Relaxed crystal structures

Er2SiBr2 (P-3m1), relaxed in r2SCAN+rVV10:
{"group": "P-3m1", "cell": {"a": 4.044, "c": 9.76}, "sites": [["Er", "2d", "1/3", "2/3", 0.1605], ["Si", "1a", 0, 0, 0], ["Br", "2d", "1/3", "2/3", 0.661]]}

Ho2SiI2 (R-3m), relaxed in r2SCAN+rVV10:
{"group": "R-3m", "cell": {"a": 4.169, "c": 31.494}, "sites": [["Ho", "6c", 0, 0, 0.3821], ["Si", "3a", 0, 0, 0], ["I", "6c", 0, 0, 0.2213]]}
